Relaxed point defects in Y2CoOs3Si4 (P42/nnm)

Each is one defect in a periodic cell, named by the atoms that it adds and removes. Nearby atoms may have rearranged, and its site needn't be the most stable one. Unless it was free, the lattice is the bulk crystal's, which may come from another functional.

One Y vacancy (Co8Os24Si32Y15), relaxed in r2SCAN:
79
Lattice="-11.5861 0 0 5.7931 5.7931 9.6569 0 23.1723 19.3139" pbc="T T T"
Si -5.766 2.923 3.579
Si 0.024 2.907 3.586
Y -5.793 5.793 4.828
Y 0 5.793 4.828
Si -8.663 5.82 6.078
Si -2.865 5.819 6.078
Os 1.443 4.343 7.235
Os -10.142 7.243 7.236
Co -7.247 7.247 7.24
Os -4.338 7.246 7.239
Co -1.441 7.241 7.236
Si -5.819 5.819 8.387
Si -0.028 5.821 8.404
Si -8.677 8.677 8.4
Si -2.86 8.672 8.4
Y -2.887 5.797 9.642
Y 2.892 5.795 9.643
Y -5.795 8.694 9.643
Y 0.002 8.685 9.671
Y -8.685 11.584 9.671
Y -2.906 11.582 9.672
Si -2.933 8.707 10.914
Si 2.884 8.703 10.914
Si -5.765 11.559 10.91
Si 0.026 11.56 10.927
Co -4.352 10.138 12.078
Os -1.455 10.133 12.075
Co 1.454 10.132 12.073
Os 4.349 10.137 12.078
Os -10.133 13.041 12.075
Os -7.236 13.036 12.079
Os -4.352 13.04 12.076
Os -1.452 13.038 12.075
Si -2.928 11.561 13.235
Si 2.87 11.559 13.236
Si -5.767 14.534 13.237
Si 0.026 14.514 13.235
Y -8.681 14.491 14.485
Y -2.901 14.487 14.49
Y 0 17.379 14.485
Si -5.817 14.472 15.728
Si -0.027 14.456 15.735
Si -8.638 17.406 15.733
Si -2.886 17.403 15.728
Os -7.219 15.941 16.911
Os -1.45 15.935 16.893
Os 1.45 15.936 16.892
Os -4.37 15.956 16.918
Os -10.132 18.82 16.895
Co -7.234 18.821 16.921
Os -4.355 18.806 16.911
Co -1.448 18.82 16.893
Si -5.834 17.42 18.089
Si -0.028 17.407 18.061
Si -8.661 20.247 18.06
Si -2.879 20.239 18.057
Y -5.789 20.285 19.329
Y -0.004 20.266 19.299
Si 0.041 23.131 20.539
Si -2.914 20.313 20.571
Si 2.868 20.305 20.568
Si -5.766 23.144 20.567
Co -4.345 21.731 21.735
Os -1.438 21.746 21.716
Co 1.441 21.731 21.707
Os 4.339 21.731 21.733
Os -7.243 24.616 21.736
Os -4.343 24.616 21.735
Os -1.423 24.596 21.71
Os 1.426 24.611 21.716
Si -2.907 23.149 22.9
Si 2.845 23.146 22.894
Y -2.892 26.064 24.138
Y 2.888 26.06 24.142
Si -5.819 26.038 25.392
Si -0.026 26.017 25.39
Os -4.341 27.513 26.553
Os -1.441 27.511 26.551
Os 4.34 27.51 26.553
